Relaxed crystal structures

Nb3In6Si (P-6m2), relaxed in r2SCAN:
{"group": "P-6m2", "cell": {"a": 8.708, "c": 3.183}, "sites": [["Nb", "3j", 0.134, 0.866, 0], ["In", "3k", 0.4471, 0.5529, 0.5], ["In", "3k", 0.801, 0.199, 0.5], ["Si", "1b", 0, 0, 0.5]]}

Nb3In6Si (C2/m), relaxed in r2SCAN:
{"group": "C2/m", "cell": {"a": 8.843, "b": 8.788, "c": 23.855, "beta": 101.02}, "sites": [["Nb", "4i", 0.1651, 0, 0.0023], ["Nb", "4g", 0, 0.3351, 0], ["Nb", "8j", 0.0508, 0.1633, 0.1047], ["Nb", "4i", 0.4063, 0, 0.1004], ["Nb", "4i", 0.7368, 0, 0.1081], ["Si", "8j", 0.2769, 0.2514, 0.0551], ["In", "8j", 0.3383, 0.2301, 0.1872], ["In", "4i", 0.065, 0, 0.2113], ["In", "4i", 0.61, 0, 0.2113], ["In", "4i", 0.1723, 0, 0.3334], ["In", "4i", 0.6885, 0, 0.3341], ["In", "8j", -0.0798, 0.2593, 0.3157], ["In", "8j", 0.2256, 0.2491, 0.4329], ["In", "4i", -0.0232, 0, 0.4339], ["In", "4i", 0.4772, 0, 0.4324]]}

Nb3In6Si (P4bm), relaxed in r2SCAN:
{"group": "P4bm", "cell": {"a": 6.67, "c": 40.273}, "sites": [["Nb", "2a", 0, 0, 0], ["Si", "4c", 0.372, 0.872, 0], ["Nb", "4c", 0.1679, 0.6679, 0.0439], ["Nb", "4c", 0.1678, 0.6678, 0.9562], ["Si", "2a", 0, 0, 0.0723], ["Si", "2a", 0, 0, 0.9278], ["Nb", "4c", 0.3379, 0.8379, 0.1011], ["Nb", "4c", 0.3336, 0.8336, 0.8981], ["Nb", "2a", 0, 0, 0.1373], ["Nb", "2a", 0, 0, 0.8627], ["In", "4c", 0.1725, 0.6725, 0.1697], ["In", "4c", 0.1553, 0.6553, 0.8343], ["Nb", "2a", 0, 0, 0.2095], ["In", "4c", 0.3219, 0.8219, 0.2469], ["In", "2a", 0, 0, 0.2983], ["In", "2b", 0.5, 0, 0.3128], ["In", "4c", 0.2453, 0.7453, 0.3662], ["In", "2a", 0, 0, 0.4239], ["In", "2b", 0.5, 0, 0.4274], ["In", "4c", 0.2501, 0.7501, 0.4837], ["In", "2a", 0, 0, 0.5417], ["In", "2b", 0.5, 0, 0.5428], ["In", "4c", 0.2481, 0.7481, 0.6006], ["In", "2a", 0, 0, 0.6601], ["In", "2b", 0.5, 0, 0.6583], ["In", "4c", 0.2538, 0.7538, 0.7185], ["In", "2b", 0.5, 0, 0.7685], ["In", "2a", 0, 0, 0.7847]]}

Nb9In22Si4 (P4/mbm), no spin, relaxed in r2SCAN:
{"group": "P4/mbm", "cell": {"a": 6.46, "c": 38.084}, "sites": [["Nb", "2a", 0, 0, 0], ["Si", "4g", 0.3714, 0.8714, 0], ["Nb", "8k", 0.1666, 0.6666, 0.0479], ["Si", "4e", 0, 0, 0.0781], ["Nb", "8k", 0.3392, 0.8392, 0.1092], ["In", "4e", 0, 0, 0.1558], ["In", "4f", 0, 0.5, 0.1744], ["In", "8k", 0.2685, 0.7685, 0.2345], ["In", "4e", 0, 0, 0.2994], ["In", "4f", 0, 0.5, 0.3029], ["In", "8k", 0.2444, 0.7444, 0.3671], ["In", "4e", 0, 0, 0.4332], ["In", "4f", 0, 0.5, 0.4342], ["In", "4h", 0.2534, 0.7534, 0.5]]}

Nb3In6Si (P-421m), relaxed in r2SCAN:
{"group": "P-42_1m", "cell": {"a": 6.125, "c": 46.595}, "sites": [["Nb", "4e", 0.1629, 0.6629, 0], ["Si", "4d", 0, 0, 0.0279], ["Nb", "4e", 0.337, 0.837, 0.0553], ["Nb", "4e", 0.3368, 0.8368, 0.9447], ["Si", "4d", 0, 0, 0.0836], ["Nb", "4e", 0.1623, 0.6623, 0.1092], ["Nb", "4e", 0.1621, 0.6621, 0.8906], ["In", "4d", 0, 0, 0.1517], ["In", "2c", 0, 0.5, 0.1642], ["In", "2c", 0, 0.5, 0.8353], ["In", "4e", 0.2144, 0.7144, 0.2172], ["In", "4e", 0.2144, 0.7144, 0.7817], ["In", "4d", 0, 0, 0.2734], ["In", "2c", 0, 0.5, 0.2771], ["In", "2c", 0, 0.5, 0.7222], ["In", "4e", 0.2506, 0.7506, 0.3293], ["In", "4e", 0.2506, 0.7506, 0.6511], ["In", "4d", 0, 0, 0.3997], ["In", "2c", 0, 0.5, 0.3995], ["In", "2c", 0, 0.5, 0.6007], ["Nb", "4e", 0.2495, 0.7495, 0.4499], ["In", "4e", 0.2497, 0.7497, 0.5506], ["In", "2b", 0, 0, 0.5], ["In", "2c", 0, 0.5, 0.5]]}

Nb3In6Si (P2/m), relaxed in r2SCAN:
{"group": "P2/m", "cell": {"a": 9.937, "b": 3.112, "c": 54.935, "beta": 90.99}, "sites": [["Nb", "1a", 0, 0, 0], ["Nb", "1d", 0.5, 0, 0], ["Nb", "2n", 0.2492, 0.5, 0.015], ["Nb", "2n", 0.9246, 0.5, 0.043], ["Nb", "2n", 0.585, 0.5, 0.0424], ["Nb", "2n", 0.2557, 0.5, 0.0757], ["Nb", "2n", 0.77, 0.5, 0.1046], ["Nb", "2n", 0.4156, 0.5, 0.1709], ["Nb", "2n", 0.9182, 0.5, 0.1962], ["Nb", "2n", 0.2817, 0.5, 0.2622], ["Nb", "2n", 0.7878, 0.5, 0.2879], ["Nb", "2n", 0.43, 0.5, 0.3522], ["Nb", "2n", 0.9382, 0.5, 0.3797], ["Si", "2m", 0.7535, 0, 0.0218], ["Si", "2m", 0.7635, 0, 0.0668], ["Si", "2m", 0.1278, 0, 0.0459], ["Si", "2m", 0.3767, 0, 0.0448], ["In", "2m", 1.0235, 0, 0.0972], ["In", "2m", 0.5117, 0, 0.0889], ["In", "2m", 0.2888, 0, 0.1265], ["In", "2m", 0.5929, 0, 0.1389], ["In", "2m", 0.8879, 0, 0.1487], ["In", "2m", 0.1584, 0, 0.1761], ["In", "2m", 0.6597, 0, 0.1916], ["In", "2m", 0.3925, 0, 0.2179], ["In", "2m", 0.1001, 0, 0.2291], ["In", "2m", 0.8083, 0, 0.2406], ["In", "2m", 1.0426, 0, 0.2823], ["In", "2m", 0.5414, 0, 0.2671], ["In", "2m", 0.3145, 0, 0.3091], ["In", "2m", 0.61, 0, 0.3201], ["In", "2m", 0.9034, 0, 0.3324], ["In", "2m", 0.1761, 0, 0.3605], ["In", "2m", 0.6768, 0, 0.3732], ["In", "2m", 0.4097, 0, 0.3997], ["In", "2m", 0.1165, 0, 0.4155], ["In", "2m", 0.8115, 0, 0.4238], ["In", "2m", 0.3575, 0, 0.5091], ["In", "2n", 0.5428, 0.5, 0.443], ["In", "2n", 0.2306, 0.5, 0.4614], ["In", "2n", 0.9174, 0.5, 0.4745]]}

Nb3In6Si (C2/m), relaxed in r2SCAN:
{"group": "C2/m", "cell": {"a": 14.723, "b": 4.955, "c": 37.836, "beta": 89.03}, "sites": [["Nb", "4g", 0, 0.2423, 0], ["Nb", "4i", 0.3017, 0, 0.1527], ["Nb", "4i", 0.6864, 0, 0.1535], ["Nb", "4i", 0.3958, 0, 0.0737], ["Nb", "4i", 0.5977, 0, 0.0731], ["Nb", "4i", 0.17, 0, 0.0435], ["Nb", "4i", 0.8254, 0, 0.0436], ["Nb", "4i", 0.0988, 0, 0.1202], ["Nb", "4i", 0.8886, 0, 0.1203], ["Si", "8j", 0.2449, 0.2497, 0.0968], ["Si", "4i", -0.0032, 0, 0.0636], ["In", "4i", 0.3292, 0, 0.0002], ["In", "4i", 0.4942, 0, 0.1444], ["In", "4i", 0.131, 0, 0.1953], ["In", "4i", 0.8636, 0, 0.196], ["In", "4i", 0.6152, 0, 0.234], ["In", "4i", -0.0117, 0, 0.2562], ["In", "4i", 0.3137, 0, 0.2385], ["In", "4i", 0.767, 0, 0.2885], ["In", "4i", 0.1866, 0, 0.3309], ["In", "4i", 0.9322, 0, 0.3337], ["In", "4i", 0.5462, 0, 0.3102], ["In", "4i", 0.0598, 0, 0.3967], ["In", "4i", 0.3606, 0, 0.377], ["In", "4i", 0.7052, 0, 0.3914], ["In", "4i", 0.1994, 0, 0.4612], ["In", "4i", 0.8583, 0, 0.4482], ["In", "4i", 0.5014, 0, 0.4344], ["In", "4i", 0.3854, 0, 0.5009]]}

NbIn5 (Cmcm), no spin, relaxed in r2SCAN:
{"group": "Cmcm", "cell": {"a": 13.331, "b": 7.542, "c": 5.909}, "sites": [["Nb", "4a", 0, 0, 0], ["In", "4c", 0, 0.3484, 0.25], ["In", "8g", 0.112, 0.7026, 0.25], ["In", "8g", 0.1852, 0.092, 0.25]]}

Nb3In6Si (Cm), relaxed in r2SCAN:
{"group": "Cm", "cell": {"a": 14.723, "b": 4.96, "c": 37.037, "beta": 88.68}, "sites": [["Nb", "4b", 0, 0.2424, 0], ["Nb", "2a", 0.2994, 0, 0.1559], ["Nb", "2a", 0.684, 0, 0.1565], ["Nb", "2a", 0.7025, 0, 0.8435], ["Nb", "2a", 0.3158, 0, 0.8434], ["Nb", "2a", 0.3948, 0, 0.075], ["Nb", "2a", 0.5966, 0, 0.0745], ["Nb", "2a", 0.6055, 0, 0.9247], ["Nb", "2a", 0.4035, 0, 0.9249], ["Nb", "2a", 0.1695, 0, 0.0443], ["Nb", "2a", 0.825, 0, 0.0444], ["Nb", "2a", 0.8307, 0, 0.9554], ["Nb", "2a", 0.1748, 0, 0.9554], ["Nb", "2a", 0.0973, 0, 0.1227], ["Nb", "2a", 0.8866, 0, 0.1227], ["Nb", "2a", 0.9021, 0, 0.8773], ["Nb", "2a", 0.1124, 0, 0.8773], ["Si", "4b", 0.2436, 0.2496, 0.0987], ["Si", "4b", 0.2559, 0.25, 0.9011], ["Si", "2a", 0.996, 0, 0.0649], ["Si", "2a", 0.0039, 0, 0.9351], ["In", "2a", 0.3293, 0, -0.0001], ["In", "2a", 0.6709, 0, -0.0003], ["In", "2a", 0.4921, 0, 0.1472], ["In", "2a", 0.5086, 0, 0.8519], ["In", "2a", 0.1289, 0, 0.1994], ["In", "2a", 0.8628, 0, 0.2], ["In", "2a", 0.6045, 0, 0.2387], ["In", "2a", 0.985, 0, 0.2625], ["In", "2a", 0.31, 0, 0.2425], ["In", "2a", 0.7605, 0, 0.291], ["In", "2a", 0.1924, 0, 0.3359], ["In", "2a", 0.9165, 0, 0.3402], ["In", "2a", 0.5436, 0, 0.3196], ["In", "2a", 0.0475, 0, 0.4014], ["In", "2a", 0.3618, 0, 0.3901], ["In", "2a", 0.701, 0, 0.393], ["In", "2a", 0.2072, 0, 0.4578], ["In", "2a", 0.5205, 0, 0.4522], ["In", "2a", 0.8626, 0, 0.4532], ["In", "2a", 0.0268, 0, 0.5145], ["In", "2a", 0.3657, 0, 0.5152], ["In", "2a", 0.6878, 0, 0.5125], ["In", "2a", 0.1939, 0, 0.5739], ["In", "2a", 0.5243, 0, 0.572], ["In", "2a", 0.8507, 0, 0.5739], ["In", "2a", 0.0189, 0, 0.631], ["In", "2a", 0.3615, 0, 0.6332], ["In", "2a", 0.6777, 0, 0.6335], ["In", "2a", 0.1956, 0, 0.6935], ["In", "2a", 0.5174, 0, 0.6929], ["In", "2a", 0.8404, 0, 0.6934], ["In", "2a", 0.0155, 0, 0.7406], ["In", "2a", 0.3478, 0, 0.7562], ["In", "2a", 0.6796, 0, 0.7564], ["In", "2a", 0.1411, 0, 0.8007], ["In", "2a", 0.8819, 0, 0.8006]]}

Nb3In6Si (Cm), relaxed in r2SCAN:
{"group": "Cm", "cell": {"a": 14.605, "b": 5.001, "c": 49.368, "beta": 84.49}, "sites": [["Nb", "4b", 0, 0.2519, 0], ["Nb", "2a", 0.2801, 0, 0.1149], ["Nb", "2a", 0.6433, 0, 0.1149], ["Nb", "2a", 0.3443, 0, 0.8839], ["Nb", "2a", 0.7309, 0, 0.884], ["Nb", "2a", 0.3778, 0, 0.0506], ["Nb", "2a", 0.5893, 0, 0.0507], ["Nb", "2a", 0.4144, 0, 0.9467], ["Nb", "2a", 0.6204, 0, 0.9468], ["Nb", "2a", 0.1706, 0, 0.0293], ["Nb", "2a", 0.8106, 0, 0.0292], ["Nb", "2a", 0.1892, 0, 0.9698], ["Nb", "2a", 0.8306, 0, 0.9699], ["Nb", "2a", 0.0761, 0, 0.0921], ["Nb", "2a", 0.8648, 0, 0.0919], ["Nb", "2a", 0.1342, 0, 0.9096], ["Nb", "2a", 0.9247, 0, 0.9095], ["Nb", "4b", 0.9504, 0.2569, 0.1529], ["Nb", "2a", 0.2712, 0, 0.1782], ["Nb", "2a", 0.624, 0, 0.187], ["Nb", "2a", 0.0291, 0, 0.2032], ["Nb", "2a", 0.8244, 0, 0.2046], ["Si", "4b", 0.2266, 0.2507, 0.0722], ["Si", "4b", 0.2738, 0.2501, 0.9273], ["Si", "2a", 0.9847, 0, 0.0478], ["Si", "2a", 0.0153, 0, 0.9527], ["Si", "2a", 0.3364, 0, -0.001], ["Si", "2a", 0.6643, 0, -0.001], ["In", "2a", 0.467, 0, 0.0994], ["In", "2a", 0.1194, 0, 0.1492], ["In", "2a", 0.7824, 0, 0.1484], ["In", "2a", 0.4259, 0, 0.2081], ["In", "2a", 0.2006, 0, 0.2328], ["In", "2a", 0.5614, 0, 0.2469], ["In", "2a", 0.9391, 0, 0.2583], ["In", "2a", 0.204, 0, 0.2986], ["In", "2a", 0.741, 0, 0.2666], ["In", "2a", 0.411, 0, 0.2988], ["In", "2a", 0.7122, 0, 0.3334], ["In", "2a", 1.0069, 0, 0.3171], ["In", "2a", 0.1895, 0, 0.3717], ["In", "2a", 0.5103, 0, 0.3564], ["In", "2a", 0.8695, 0, 0.3683], ["In", "2a", 0.3593, 0, 0.4092], ["In", "2a", 0.6827, 0, 0.4142], ["In", "2a", 1.0153, 0, 0.4127], ["In", "2a", 0.1746, 0, 0.4573], ["In", "2a", 0.4985, 0, 0.4562], ["In", "2a", 0.8348, 0, 0.4577], ["In", "2a", 0.3238, 0, 0.5018], ["In", "2a", 0.6514, 0, 0.5024], ["In", "2a", 0.9915, 0, 0.5009], ["In", "2a", 0.1432, 0, 0.5461], ["In", "2a", 0.4724, 0, 0.5472], ["In", "2a", 0.8111, 0, 0.5458], ["In", "2a", 0.2908, 0, 0.592], ["In", "2a", 0.6286, 0, 0.5909], ["In", "2a", 0.9626, 0, 0.5913], ["In", "2a", 0.1111, 0, 0.6372], ["In", "2a", 0.447, 0, 0.636], ["In", "2a", 0.7827, 0, 0.6357], ["In", "2a", 0.2699, 0, 0.6818], ["In", "2a", 0.6034, 0, 0.6786], ["In", "2a", 0.9286, 0, 0.6821], ["In", "2a", 0.0858, 0, 0.7253], ["In", "2a", 0.4304, 0, 0.7254], ["In", "2a", 0.7432, 0, 0.7261], ["In", "2a", 0.253, 0, 0.7713], ["In", "2a", 0.5715, 0, 0.7711], ["In", "2a", 0.8925, 0, 0.7718], ["In", "2a", 0.0628, 0, 0.8062], ["In", "2a", 0.3921, 0, 0.8192], ["In", "2a", 0.7222, 0, 0.8191], ["In", "2a", 0.1763, 0, 0.852], ["In", "2a", 0.9191, 0, 0.8518], ["In", "2a", 0.5351, 0, 0.892]]}

Nb3In6Si (C2/m), relaxed in r2SCAN:
{"group": "C2/m", "cell": {"a": 39.196, "b": 3.554, "c": 13.342, "beta": 108.57}, "sites": [["Nb", "4i", 0.0311, 0, 0.293], ["Nb", "4i", 0.0842, 0, 0.6716], ["Nb", "4i", 0.3722, 0, 0.4052], ["Nb", "4i", 0.4084, 0, 0.665], ["Nb", "4i", 0.4609, 0, 0.5121], ["Nb", "4i", 0.467, 0, 0.2679], ["In", "4i", 0.0578, 0, 0.9168], ["In", "4i", 0.0809, 0, 0.1447], ["In", "4i", 0.1514, 0, 0.0497], ["In", "4i", 0.1553, 0, 0.4521], ["In", "4i", 0.168, 0, 0.7767], ["In", "4i", 0.2185, 0, 0.9844], ["In", "4i", 0.2253, 0, 0.4122], ["In", "4i", 0.2731, 0, 0.8064], ["In", "4i", 0.2921, 0, 0.3508], ["In", "4i", 0.3457, 0, 0.7509], ["In", "4i", 0.3847, 0, 0.1433], ["In", "4i", 0.4883, 0, 0.8892], ["Si", "4i", 0.013, 0, 0.5928], ["Si", "4i", 0.0866, 0, 0.4728]]}
